Relaxed structures: I4/mmm ZrAl3(001) on Im-3m Nb(110)

5 cells of ZrAl3(001) on 10 of Nb(110), with [1-10] along [1-13]; the film is strained by −0.3% and −3.5% in the plane and +1.2% along its normal. The learned potential PET-MAD placed the film on the substrate, for up to three pairs of terminations. DFT then relaxed up to 6 Å on each side of the interface, with the rest of the substrate held and the rest of the film rigid, and the same atoms of each slab alone.

The interface (60 Al, 50 Nb and 20 Zr atoms), relaxed in r2SCAN+rVV10:
130
Lattice="0.951 5.3795 0 -14.2645 0 0 0 0 40.32" pbc="T T F"
Nb -12.365 2.686 6.861
Nb -9.512 2.686 6.861
Nb -6.659 2.686 6.861
Nb -3.806 2.686 6.861
Nb -0.953 2.686 6.861
Nb -10.463 5.376 6.861
Nb -7.61 5.376 6.861
Nb -4.757 5.376 6.861
Nb -1.904 5.376 6.861
Nb 0.949 5.376 6.861
Nb -13.316 1.343 9.087
Nb -10.463 1.343 9.087
Nb -7.61 1.343 9.087
Nb -4.757 1.343 9.087
Nb -1.904 1.343 9.087
Nb -11.414 4.033 9.087
Nb -8.561 4.033 9.087
Nb -5.708 4.033 9.087
Nb -2.855 4.033 9.087
Nb -0.002 4.033 9.087
Nb -11.412 0 11.434
Nb -8.559 0 11.434
Nb -5.706 0 11.434
Nb -2.853 0 11.434
Nb 0 0 11.434
Nb -12.363 2.69 11.434
Nb -9.51 2.69 11.434
Nb -6.657 2.69 11.434
Nb -3.804 2.69 11.434
Nb -0.951 2.69 11.434
Nb -7.657 1.299 13.722
Nb -4.74 1.364 13.685
Nb -5.717 4.017 13.687
Nb -2.798 4.08 13.723
Nb -10.482 1.301 13.764
Nb -13.29 1.376 13.753
Nb -1.852 1.422 13.751
Nb -11.427 4.007 13.755
Nb -8.601 3.959 13.754
Nb 0.028 4.077 13.763
Nb -4.756 5.378 15.878
Nb -14.219 0.145 15.994
Nb -2.761 0.257 15.977
Nb -7.705 5.118 15.986
Nb -10.523 5.239 16.003
Nb -6.668 2.533 16.099
Nb -3.76 2.853 16.098
Nb -12.341 2.691 16.185
Nb -9.523 2.466 16.27
Nb -0.898 2.912 16.27
Al -5.064 1.332 18.14
Al -5.316 4.018 18.153
Al -7.937 0.882 18.304
Al -2.423 4.471 18.319
Al -10.985 1.111 18.369
Al -13.785 1.528 18.368
Al -2.386 1.754 18.386
Al -7.99 3.599 18.4
Al -10.847 3.823 18.383
Al 0.627 4.238 18.369
Al -12.318 2.678 20.461
Al -1.272 0.427 20.573
Al -6.69 1.699 20.555
Zr -9.501 2.225 20.594
Zr -0.87 3.127 20.592
Al -3.678 3.659 20.563
Al -9.096 4.925 20.584
Zr -11.84 5.368 20.611
Zr -3.987 0.943 20.716
Zr -6.381 4.415 20.721
Al -8.429 0.579 22.719
Al -11.18 1.103 22.687
Al -13.936 1.581 22.688
Al -2.419 2.102 22.718
Al -5.184 2.678 22.712
Al -7.949 3.252 22.719
Al -10.697 3.775 22.689
Al -13.453 4.252 22.686
Al -1.938 4.777 22.716
Al -4.707 5.368 22.728
Zr -4.043 1.064 24.773
Zr -9.558 2.14 24.773
Zr -0.809 3.216 24.773
Zr -6.325 4.292 24.773
Zr -11.841 5.368 24.773
Al -1.286 0.526 24.864
Al -6.801 1.601 24.864
Al -12.317 2.677 24.864
Al -3.568 3.753 24.864
Al -9.084 4.829 24.864
Al -8.417 0.529 27.04
Al -11.176 1.064 27.041
Al -13.933 1.605 27.04
Al -2.427 2.14 27.041
Al -5.184 2.681 27.04
Al -7.942 3.216 27.041
Al -10.7 3.756 27.04
Al -13.458 4.291 27.041
Al -1.951 4.832 27.04
Al -4.709 5.367 27.041
Al -4.043 1.065 29.161
Al -9.558 2.141 29.161
Al -0.809 3.217 29.161
Al -6.325 4.293 29.161
Al -11.84 5.369 29.161
Zr -1.284 0.527 29.315
Zr -6.799 1.603 29.315
Zr -12.315 2.679 29.315
Zr -3.566 3.755 29.315
Zr -9.081 4.831 29.315
Al -8.418 0.529 31.351
Al -11.175 1.069 31.354
Al -13.934 1.605 31.351
Al -2.426 2.145 31.354
Al -5.185 2.681 31.351
Al -7.942 3.221 31.354
Al -10.7 3.757 31.351
Al -13.457 4.296 31.354
Al -1.951 4.833 31.351
Al -4.708 5.372 31.354
Zr -1.287 0.529 33.328
Zr -6.803 1.605 33.328
Zr -12.319 2.681 33.328
Zr -3.57 3.757 33.328
Zr -9.085 4.832 33.328
Al -4.047 1.07 33.468
Al -9.563 2.146 33.468
Al -0.814 3.221 33.468
Al -6.33 4.297 33.468
Al -11.845 5.373 33.468

The strained slab of I4/mmm ZrAl3(001) alone (60 Al and 20 Zr atoms), relaxed in r2SCAN+rVV10:
80
Lattice="0.951 5.3795 0 -14.2645 0 0 0 0 28.8" pbc="T T F"
Al -8.404 0.524 6.927
Al -11.162 1.061 6.926
Al -13.92 1.6 6.927
Al -2.413 2.137 6.925
Al -5.172 2.675 6.927
Al -7.93 3.214 6.925
Al -10.688 3.751 6.927
Al -13.445 4.29 6.925
Al -1.938 4.827 6.927
Al -4.696 5.364 6.925
Al -1.272 0.523 9.037
Al -6.788 1.599 9.037
Al -12.304 2.675 9.038
Al -3.555 3.751 9.037
Al -9.071 4.827 9.037
Zr -4.03 1.062 9.093
Zr -9.546 2.137 9.094
Zr -0.797 3.213 9.093
Zr -6.313 4.289 9.093
Zr -11.828 5.365 9.094
Al -8.405 0.523 11.17
Al -11.163 1.062 11.167
Al -13.92 1.599 11.17
Al -2.414 2.137 11.167
Al -5.171 2.675 11.17
Al -7.929 3.213 11.167
Al -10.687 3.751 11.17
Al -13.445 4.289 11.167
Al -1.938 4.827 11.17
Al -4.696 5.365 11.166
Zr -4.03 1.062 13.229
Zr -9.546 2.138 13.229
Zr -0.797 3.213 13.229
Zr -6.312 4.289 13.229
Zr -11.828 5.365 13.229
Al -1.273 0.523 13.32
Al -6.789 1.599 13.32
Al -12.304 2.675 13.32
Al -3.555 3.751 13.32
Al -9.071 4.827 13.32
Al -8.405 0.526 15.495
Al -11.163 1.061 15.497
Al -13.92 1.602 15.495
Al -2.414 2.137 15.497
Al -5.171 2.678 15.495
Al -7.93 3.213 15.497
Al -10.687 3.754 15.495
Al -13.445 4.289 15.497
Al -1.938 4.83 15.495
Al -4.697 5.365 15.497
Al -4.03 1.063 17.616
Al -9.546 2.139 17.616
Al -0.797 3.214 17.616
Al -6.312 4.29 17.616
Al -11.828 5.366 17.616
Zr -1.271 0.525 17.77
Zr -6.787 1.601 17.77
Zr -12.302 2.676 17.77
Zr -3.553 3.752 17.77
Zr -9.069 4.828 17.77
Al -8.405 0.527 19.806
Al -11.162 1.066 19.809
Al -13.921 1.603 19.806
Al -2.413 2.142 19.809
Al -5.172 2.679 19.806
Al -7.929 3.218 19.809
Al -10.688 3.755 19.806
Al -13.445 4.294 19.809
Al -1.939 4.831 19.806
Al -4.696 5.37 19.809
Zr -1.275 0.526 21.784
Zr -6.79 1.602 21.784
Zr -12.306 2.678 21.784
Zr -3.557 3.754 21.784
Zr -9.073 4.83 21.784
Al -4.035 1.067 21.923
Al -9.55 2.143 21.923
Al -0.801 3.219 21.923
Al -6.317 4.295 21.923
Al -11.833 5.371 21.923

The interface (60 Al, 50 Nb and 20 Zr atoms), relaxed in r2SCAN+rVV10:
130
Lattice="0.951 5.3795 0 -14.2645 0 0 0 0 40.32" pbc="T T F"
Nb -12.365 2.686 6.806
Nb -9.512 2.686 6.806
Nb -6.659 2.686 6.806
Nb -3.806 2.686 6.806
Nb -0.953 2.686 6.806
Nb -10.463 5.376 6.806
Nb -7.61 5.376 6.806
Nb -4.757 5.376 6.806
Nb -1.904 5.376 6.806
Nb 0.949 5.376 6.806
Nb -13.316 1.343 9.031
Nb -10.463 1.343 9.031
Nb -7.61 1.343 9.031
Nb -4.757 1.343 9.031
Nb -1.904 1.343 9.031
Nb -11.414 4.033 9.031
Nb -8.561 4.033 9.031
Nb -5.708 4.033 9.031
Nb -2.855 4.033 9.031
Nb -0.002 4.033 9.031
Nb -11.412 0 11.378
Nb -8.559 0 11.378
Nb -5.706 0 11.378
Nb -2.853 0 11.378
Nb 0 0 11.378
Nb -12.363 2.69 11.378
Nb -9.51 2.69 11.378
Nb -6.657 2.69 11.378
Nb -3.804 2.69 11.378
Nb -0.951 2.69 11.378
Nb -7.629 1.27 13.663
Nb -4.779 1.258 13.669
Nb -1.897 1.349 13.672
Nb -13.279 1.437 13.668
Nb -10.43 1.423 13.663
Nb -5.736 3.928 13.658
Nb -8.555 4.035 13.7
Nb -2.876 3.971 13.657
Nb -11.373 4.144 13.661
Nb 0.032 4.104 13.659
Nb -13.939 0.376 16.024
Nb -4.106 2.323 16.026
Nb -1.078 2.756 15.981
Nb -4.62 5.045 16.045
Nb -1.755 5.329 15.983
Nb -11.079 0.187 16.051
Nb -6.968 2.509 16.053
Nb -9.705 2.784 16.088
Nb -12.478 3.029 16.051
Nb -7.391 5.292 16.086
Al -5.73 3.632 18.276
Al -11.344 4.442 18.278
Al -9.008 1.349 18.408
Al -3.563 0.413 18.527
Al -0.189 2.276 18.514
Zr -2.926 3.082 18.495
Zr 0.119 4.987 18.496
Zr -6.265 0.944 18.563
Zr -11.751 1.751 18.565
Zr -8.536 4.037 18.556
Al -10.629 0.244 20.602
Al -13.403 0.725 20.581
Al -1.875 1.346 20.593
Al -4.613 1.968 20.584
Al -7.386 2.451 20.6
Al -10.157 2.944 20.585
Al -12.911 3.436 20.573
Al -1.401 4.035 20.628
Al -4.156 4.636 20.574
Al -6.908 5.13 20.584
Zr -6.241 0.829 22.652
Zr -11.774 1.864 22.651
Zr -3.018 2.978 22.666
Zr -8.531 4.036 22.655
Zr 0.219 5.094 22.666
Al -3.486 0.285 22.754
Al -9.007 1.347 22.765
Al -0.264 2.407 22.755
Al -5.77 3.521 22.767
Al -11.293 4.551 22.767
Al -10.623 0.272 24.919
Al -13.382 0.807 24.92
Al -1.874 1.348 24.919
Al -4.633 1.883 24.92
Al -7.39 2.424 24.919
Al -10.148 2.958 24.92
Al -12.906 3.5 24.919
Al -1.399 4.034 24.92
Al -4.157 4.575 24.919
Al -6.915 5.11 24.92
Al -6.25 0.809 27.098
Al -11.766 1.885 27.098
Al -3.017 2.961 27.098
Al -8.533 4.037 27.098
Al 0.216 5.113 27.098
Zr -3.492 0.272 27.187
Zr -9.008 1.348 27.187
Zr -0.259 2.424 27.187
Zr -5.774 3.5 27.187
Zr -11.29 4.575 27.187
Al -10.626 0.27 29.242
Al -13.388 0.807 29.24
Al -1.877 1.346 29.242
Al -4.639 1.883 29.24
Al -7.393 2.421 29.242
Al -10.155 2.958 29.24
Al -12.909 3.497 29.242
Al -1.406 4.034 29.24
Al -4.16 4.573 29.242
Al -6.922 5.11 29.24
Zr -3.495 0.271 31.308
Zr -9.01 1.347 31.308
Zr -0.262 2.422 31.308
Zr -5.777 3.498 31.308
Zr -11.293 4.574 31.308
Al -6.255 0.808 31.392
Al -11.771 1.884 31.392
Al -3.022 2.96 31.392
Al -8.537 4.036 31.392
Al 0.212 5.112 31.392
Al -10.627 0.27 33.535
Al -13.388 0.81 33.534
Al -1.878 1.346 33.535
Al -4.639 1.886 33.534
Al -7.394 2.422 33.535
Al -10.155 2.962 33.534
Al -12.909 3.498 33.535
Al -1.406 4.038 33.534
Al -4.16 4.574 33.535
Al -6.921 5.114 33.534

The strained slab of I4/mmm ZrAl3(001) alone (60 Al and 20 Zr atoms), relaxed in r2SCAN+rVV10:
80
Lattice="0.951 5.3795 0 -14.2645 0 0 0 0 28.8" pbc="T T F"
Al -3.478 0.27 6.795
Al -8.994 1.346 6.794
Al -0.245 2.422 6.795
Al -5.76 3.498 6.794
Al -11.276 4.574 6.795
Zr -6.236 0.808 6.991
Zr -11.752 1.884 6.991
Zr -3.003 2.96 6.991
Zr -8.518 4.036 6.991
Zr 0.231 5.112 6.991
Al -10.61 0.27 8.961
Al -13.368 0.808 8.969
Al -1.861 1.346 8.961
Al -4.619 1.884 8.969
Al -7.377 2.422 8.961
Al -10.135 2.96 8.969
Al -12.893 3.498 8.961
Al -1.386 4.036 8.969
Al -4.144 4.574 8.961
Al -6.902 5.112 8.969
Zr -6.236 0.808 11.031
Zr -11.751 1.884 11.031
Zr -3.002 2.96 11.031
Zr -8.518 4.036 11.031
Zr 0.231 5.112 11.031
Al -3.478 0.27 11.139
Al -8.993 1.346 11.139
Al -0.245 2.422 11.139
Al -5.76 3.498 11.139
Al -11.276 4.574 11.139
Al -10.61 0.271 13.303
Al -13.368 0.806 13.305
Al -1.861 1.347 13.303
Al -4.619 1.882 13.305
Al -7.377 2.423 13.303
Al -10.135 2.958 13.305
Al -12.892 3.499 13.303
Al -1.386 4.034 13.305
Al -4.143 4.575 13.303
Al -6.902 5.11 13.305
Al -6.237 0.809 15.482
Al -11.753 1.885 15.482
Al -3.004 2.961 15.482
Al -8.52 4.037 15.482
Al 0.229 5.112 15.482
Zr -3.479 0.271 15.572
Zr -8.994 1.347 15.572
Zr -0.245 2.423 15.572
Zr -5.761 3.499 15.572
Zr -11.277 4.575 15.572
Al -10.613 0.269 17.627
Al -13.375 0.806 17.625
Al -1.864 1.345 17.627
Al -4.626 1.882 17.625
Al -7.38 2.421 17.627
Al -10.142 2.958 17.625
Al -12.895 3.497 17.627
Al -1.393 4.034 17.625
Al -4.146 4.573 17.627
Al -6.908 5.11 17.625
Zr -3.482 0.27 19.693
Zr -8.997 1.346 19.693
Zr -0.248 2.422 19.693
Zr -5.764 3.498 19.693
Zr -11.279 4.574 19.693
Al -6.242 0.807 19.776
Al -11.757 1.883 19.776
Al -3.008 2.959 19.776
Al -8.524 4.035 19.776
Al 0.225 5.111 19.776
Al -10.614 0.27 21.92
Al -13.374 0.809 21.919
Al -1.865 1.346 21.92
Al -4.626 1.885 21.919
Al -7.38 2.422 21.92
Al -10.141 2.961 21.919
Al -12.896 3.498 21.92
Al -1.392 4.037 21.919
Al -4.147 4.574 21.92
Al -6.908 5.113 21.919
